Relaxed surfaces of AlAuPt2 (P4/mmm)

Miller indices refer to the conventional cell with roughly a = 2.9 Å, c = 7.4 Å. A slab's termination, or an adsorbate's site, needn't be the most stable one. Unless it was free, the lattice is the bulk crystal's, which may come from another functional.

A (001) slab (AlAuPt2), relaxed in r2SCAN with the first 2 atoms held:
4
Lattice="2.8839 0 0 0 2.8839 0 0 0 19.4838" pbc="T T F"
Pt 1.442 1.442 5.903
Al 0 0 7.443
Pt 1.442 1.442 9.081
Au 0 0 11.149

A (001) slab with F added as an adsorbate (Al4Au4FPt8), relaxed in r2SCAN with the first 8 atoms held:
17
Lattice="5.7679 0 0 0 5.7679 0 0 0 19.4838" pbc="T T F"
Au 0 0 5.879
Au 2.884 0 5.879
Au 0 2.884 5.879
Au 2.884 2.884 5.879
Pt 1.442 1.442 7.958
Pt 4.326 1.442 7.958
Pt 1.442 4.326 7.958
Pt 4.326 4.326 7.958
Al 0.029 0.029 9.561
Al 2.856 0.029 9.561
Al 0.029 2.856 9.561
Al 2.856 2.856 9.56
Pt 4.326 4.326 10.986
Pt 1.443 1.443 11.134
Pt 4.326 1.442 11.078
Pt 1.442 4.326 11.078
F 4.328 4.328 12.947

A (001) slab with F added as an adsorbate (Al4Au4FPt8), relaxed in r2SCAN with the first 8 atoms held:
17
Lattice="5.7679 0 0 0 5.7679 0 0 0 19.4838" pbc="T T F"
Au 0 0 5.879
Au 2.884 0 5.879
Au 0 2.884 5.879
Au 2.884 2.884 5.879
Pt 1.442 1.442 7.958
Pt 4.326 1.442 7.958
Pt 1.442 4.326 7.958
Pt 4.326 4.326 7.958
Al 0.022 0 9.567
Al 2.864 0 9.568
Al 2.897 2.884 9.594
Al 5.757 2.884 9.593
Pt 1.443 1.448 11.114
Pt 4.327 1.432 11.121
Pt 1.443 4.32 11.114
Pt 4.327 4.336 11.121
F 4.344 0 12.798

A (001) slab with F added as an adsorbate (Al4Au4FPt8), relaxed in r2SCAN with the first 8 atoms held:
17
Lattice="5.7679 0 0 0 5.7679 0 0 0 19.4838" pbc="T T F"
Pt 1.442 1.442 5.903
Pt 4.326 1.442 5.903
Pt 1.442 4.326 5.903
Pt 4.326 4.326 5.903
Al 0 0 7.443
Al 2.884 0 7.443
Al 0 2.884 7.443
Al 2.884 2.884 7.443
Pt 1.443 1.442 9.069
Pt 4.325 1.442 9.069
Pt 1.428 4.326 9.083
Pt 4.347 4.326 9.086
Au 2.879 0.001 11.112
Au 2.879 2.883 11.112
Au 5.763 2.976 11.178
Au 5.763 5.675 11.178
F 0.012 1.442 12.73
